Relaxed surfaces of TmAgGe (P-62m)

Miller indices refer to the conventional cell with roughly a = 7.0 Å, c = 4.2 Å. A slab's termination, or an adsorbate's site, needn't be the most stable one. Unless it was free, the lattice is the bulk crystal's, which may come from another functional.

A (11-21) slab (9 Ag, 9 Ge and 9 Tm atoms), relaxed in RPBE with the first 14 atoms held:
27
Lattice="8.3301 0 0 -0.9569 8.2749 0 0 0 22.1374" pbc="T T F"
Ge 7.339 8.237 6.399
Ag 5.598 6.282 6.584
Ag 2.543 0.585 7.076
Ag 0.289 2.593 7.076
Tm 3.483 3.909 7.065
Tm 5.814 0.964 7.555
Ge 6.312 3.884 7.598
Tm 0.29 5.886 7.555
Ge 3.133 6.716 7.598
Ag 0.289 0.324 9.147
Ge 2.139 2.4 9.135
Tm 5.566 6.247 9.593
Ag 4.77 2.995 9.813
Ag 2.427 5.082 9.813
Tm 7.889 3.372 10.228
Tm 2.443 8.224 10.228
Ge 6.294 0.806 10.48
Ge 0.078 6.345 10.48
Ge 4.199 4.712 11.946
Ag 2.363 2.652 12.268
Tm 0.336 0.377 12.357
Ag 6.763 5.301 12.45
Ag 4.49 7.327 12.45
Tm 5.451 2.218 12.891
Tm 1.577 5.669 12.891
Ge 3.151 0.234 13.25
Ge -0.13 3.157 13.25

A (11-21) slab with H added as an adsorbate (9 Ag, 9 Ge, 1 H and 9 Tm atoms), relaxed in RPBE with the first 15 atoms held:
28
Lattice="8.3301 0 0 -0.9569 8.2749 0 0 0 22.1374" pbc="T T F"
Ge 3.166 0.25 6.358
Ge -0.115 3.174 6.358
Tm 5.463 2.238 6.724
Tm 1.595 5.683 6.724
Ag 6.776 5.324 7.166
Ag 4.51 7.343 7.166
Tm 0.351 0.394 7.273
Ag 2.375 2.665 7.356
Ge 4.213 4.728 7.689
Ge 6.304 0.842 9.135
Ge 0.112 6.359 9.135
Tm 7.891 3.4 9.364
Tm 2.471 8.23 9.364
Ag 4.77 2.995 9.825
Ag 2.427 5.082 9.825
Tm 5.559 6.233 10.018
Ag 0.269 0.312 10.446
Ge 2.156 2.398 10.464
Ge 6.285 3.899 12.018
Ge 3.188 6.768 11.973
Tm 5.832 1.003 12.053
Tm 0.331 5.837 12.149
Ag 2.523 0.552 12.475
Tm 3.386 3.979 12.586
Ag 0.278 2.643 12.674
Ag 5.619 6.309 13.036
Ge 7.371 8.262 13.229
H 1.342 4.235 13.349

A (11-21) slab with H added as an adsorbate (9 Ag, 9 Ge, 1 H and 9 Tm atoms), relaxed in RPBE with the first 14 atoms held:
28
Lattice="8.3301 0 0 -0.9569 8.2749 0 0 0 22.1374" pbc="T T F"
Ge 7.339 8.237 6.399
Ag 5.598 6.282 6.584
Ag 2.543 0.585 7.076
Ag 0.289 2.593 7.076
Tm 3.483 3.909 7.065
Tm 5.814 0.964 7.555
Ge 6.312 3.884 7.598
Tm 0.29 5.886 7.555
Ge 3.133 6.716 7.598
Ag 0.289 0.324 9.147
Ge 2.139 2.4 9.135
Tm 5.566 6.247 9.593
Ag 4.77 2.995 9.813
Ag 2.427 5.082 9.813
Tm 2.415 8.216 10.233
Tm 7.873 3.386 10.269
Ge 0.072 6.329 10.437
Ge 6.294 0.79 10.49
Ge 4.184 4.723 11.945
Ag 2.344 2.71 12.298
Tm 0.357 0.3 12.395
Ag 4.425 7.312 12.424
Ag 6.73 5.349 12.594
Tm 5.468 2.241 12.876
Tm 1.455 5.754 12.939
Ge 3.19 0.324 13.237
Ge -0.129 3.123 13.251
H -0.459 6.701 13.574

A (11-21) slab with S added as an adsorbate (9 Ag, 9 Ge, 1 S and 9 Tm atoms), relaxed in RPBE with the first 15 atoms held:
28
Lattice="8.3301 0 0 -0.9569 8.2749 0 0 0 22.1374" pbc="T T F"
Ge 3.166 0.25 6.358
Ge -0.115 3.174 6.358
Tm 5.463 2.238 6.724
Tm 1.595 5.683 6.724
Ag 6.776 5.324 7.166
Ag 4.51 7.343 7.166
Tm 0.351 0.394 7.273
Ag 2.375 2.665 7.356
Ge 4.213 4.728 7.689
Ge 6.304 0.842 9.135
Ge 0.112 6.359 9.135
Tm 7.891 3.4 9.364
Tm 2.471 8.23 9.364
Ag 4.77 2.995 9.825
Ag 2.427 5.082 9.825
Tm 5.57 6.221 10.018
Ag 0.27 0.316 10.455
Ge 2.149 2.406 10.483
Ge 3.235 6.783 11.888
Tm 5.827 0.993 12.033
Ge 6.292 3.881 11.984
Tm 0.366 5.793 12.286
Ag 2.517 0.506 12.45
Ag 0.23 2.572 12.706
Tm 3.396 3.98 12.7
Ag 5.631 6.307 12.998
Ge 7.364 8.254 13.255
S 1.381 4.334 14.196

A (11-21) slab with S added as an adsorbate (9 Ag, 9 Ge, 1 S and 9 Tm atoms), relaxed in RPBE with the first 14 atoms held:
28
Lattice="8.3301 0 0 -0.9569 8.2749 0 0 0 22.1374" pbc="T T F"
Ge 7.339 8.237 6.399
Ag 5.598 6.282 6.584
Ag 2.543 0.585 7.076
Ag 0.289 2.593 7.076
Tm 3.483 3.909 7.065
Tm 5.814 0.964 7.555
Ge 6.312 3.884 7.598
Tm 0.29 5.886 7.555
Ge 3.133 6.716 7.598
Ag 0.289 0.324 9.147
Ge 2.139 2.4 9.135
Tm 5.566 6.247 9.593
Ag 4.77 2.995 9.813
Ag 2.427 5.082 9.813
Tm 7.87 3.355 10.196
Tm 2.431 8.231 10.224
Ge 6.303 0.821 10.482
Ge 0.076 6.321 10.497
Ge 4.194 4.718 11.938
Ag 2.368 2.641 12.166
Tm 0.308 0.366 12.426
Ag 6.727 5.331 12.436
Ag 4.449 7.333 12.386
Tm 5.437 2.199 12.939
Tm 1.661 5.761 12.907
Ge 3.143 0.284 13.238
Ge -0.016 3.365 13.193
S 7.462 1.567 14.504
